Relaxed structures: Pm-3m NdZn(110) on I41/a SrMoO4(001)

3 cells of NdZn(110) on 2 of SrMoO4(001), with [1-10] along [100]; the film is strained by +4.4% and −1.6% in the plane and −0.7% along its normal. The learned potential PET-MAD placed the film on the substrate, for up to three pairs of terminations. DFT then relaxed up to 6 Å on each side of the interface, with the rest of the substrate held and the rest of the film rigid, and the same atoms of each slab alone.

The interface (14 Mo, 15 Nd, 56 O, 14 Sr and 15 Zn atoms), relaxed in r2SCAN+rVV10:
114
Lattice="5.3917 0 0 0 10.7834 0 0 0 46.08" pbc="T T F"
O 4.553 1.185 6.821
O 0.833 4.214 6.818
O 4.553 6.576 6.821
O 0.833 9.606 6.818
Mo 5.388 0.002 7.808
Sr 2.691 2.696 7.788
Mo 5.388 5.394 7.808
Sr 2.691 8.088 7.788
O 1.288 0.849 8.729
O 4.1 4.542 8.727
O 1.288 6.241 8.729
O 4.1 9.933 8.727
O 4.12 1.903 9.746
O 1.27 3.488 9.748
O 4.12 7.295 9.746
O 1.27 8.88 9.748
Sr 2.694 0 10.714
Mo 5.391 2.695 10.705
Sr 2.694 5.392 10.714
Mo 5.391 8.087 10.705
O 0.76 1.437 11.694
O 4.63 3.954 11.693
O 0.76 6.829 11.694
O 4.63 9.346 11.693
O 3.457 1.424 12.715
O 1.934 3.968 12.715
O 3.457 6.816 12.715
O 1.934 9.359 12.715
Sr 0 0 13.695
Mo 2.696 2.696 13.695
Sr 0 5.392 13.695
Mo 2.696 8.088 13.695
O 1.424 1.934 14.675
O 3.968 3.457 14.675
O 1.424 7.326 14.675
O 3.968 8.849 14.675
O 3.968 0.761 15.688
O 1.424 4.63 15.688
O 3.968 6.153 15.688
O 1.424 10.022 15.688
Mo 2.696 0 16.668
Sr 0 2.696 16.668
Mo 2.696 5.392 16.668
Sr 0 8.088 16.668
O 1.934 1.272 17.648
O 3.457 4.12 17.648
O 1.934 6.663 17.648
O 3.457 9.511 17.648
O 4.63 1.272 18.661
O 0.761 4.12 18.661
O 4.63 6.663 18.661
O 0.761 9.512 18.661
Mo 0 0 19.641
Sr 2.696 2.696 19.641
Mo 0 5.392 19.641
Sr 2.696 8.088 19.641
O 1.272 0.761 20.621
O 4.12 4.63 20.621
O 1.272 6.153 20.621
O 4.12 10.022 20.621
O 1.15 3.509 21.626
O 4.218 7.282 21.635
O 4.134 1.943 21.677
O 1.239 8.863 21.676
Sr 2.705 5.386 22.558
Sr 2.719 10.777 22.617
Mo 5.375 2.705 22.684
Mo 0.024 8.06 22.68
O 0.853 1.41 23.527
O 4.499 9.27 23.625
O 4.41 3.843 23.737
O 0.939 6.865 23.666
O 1.672 4 24.355
O 3.707 6.704 24.448
O 3.649 1.388 24.604
O 1.78 9.357 24.566
Mo 2.766 2.833 25.214
Mo 2.799 8.046 25.254
Sr 0.065 0.035 25.544
Sr 0.044 5.369 25.522
O 1.543 1.967 26.31
O 3.956 8.935 26.368
O 3.475 3.843 26.666
O 1.987 7.117 26.678
Nd 2.742 5.486 28.318
Nd 2.653 1.971 28.369
Nd 2.797 9.014 28.427
Zn 0.051 3.682 28.724
Zn 0.029 7.304 28.718
Zn 0.029 0.111 28.777
Zn 2.785 0.115 30.985
Zn 2.767 3.742 31.003
Zn 2.789 7.248 31.013
Nd 0.046 1.925 31.142
Nd 0.077 5.502 31.075
Nd 0.101 9.082 31.142
Zn 0.056 0.108 33.638
Nd 2.752 1.905 33.638
Zn 0.056 3.702 33.638
Nd 2.752 5.5 33.638
Zn 0.056 7.297 33.638
Nd 2.752 9.094 33.638
Nd 0.055 1.9 36.232
Nd 0.055 5.495 36.232
Nd 0.055 9.089 36.232
Zn 2.756 0.11 36.392
Zn 2.756 3.704 36.392
Zn 2.756 7.299 36.392
Zn 0.051 0.111 38.83
Zn 0.051 3.706 38.83
Zn 0.051 7.3 38.83
Nd 2.75 1.911 38.954
Nd 2.75 5.505 38.954
Nd 2.75 9.1 38.954

The strained slab of Pm-3m NdZn(110) alone (15 Nd and 15 Zn atoms), relaxed in r2SCAN+rVV10:
30
Lattice="5.3917 0 0 0 10.7834 0 0 0 24" pbc="T T F"
Zn 0.056 0.152 6.959
Nd 2.752 1.95 6.994
Zn 0.056 3.747 6.959
Nd 2.752 5.544 6.993
Zn 0.056 7.342 6.959
Nd 2.752 9.139 6.994
Zn 2.754 0.153 9.433
Zn 2.754 3.747 9.433
Zn 2.754 7.341 9.433
Nd 0.058 1.95 9.453
Nd 0.058 5.544 9.453
Nd 0.058 9.139 9.453
Zn 0.056 0.153 11.997
Nd 2.752 1.95 11.997
Zn 0.056 3.747 11.997
Nd 2.752 5.544 11.997
Zn 0.056 7.341 11.997
Nd 2.752 9.139 11.997
Nd 0.054 1.945 14.591
Nd 0.054 5.54 14.591
Nd 0.054 9.134 14.591
Zn 2.756 0.154 14.752
Zn 2.756 3.749 14.752
Zn 2.756 7.343 14.752
Zn 0.05 0.156 17.189
Zn 0.05 3.751 17.189
Zn 0.05 7.345 17.189
Nd 2.75 1.955 17.313
Nd 2.75 5.55 17.313
Nd 2.75 9.144 17.313
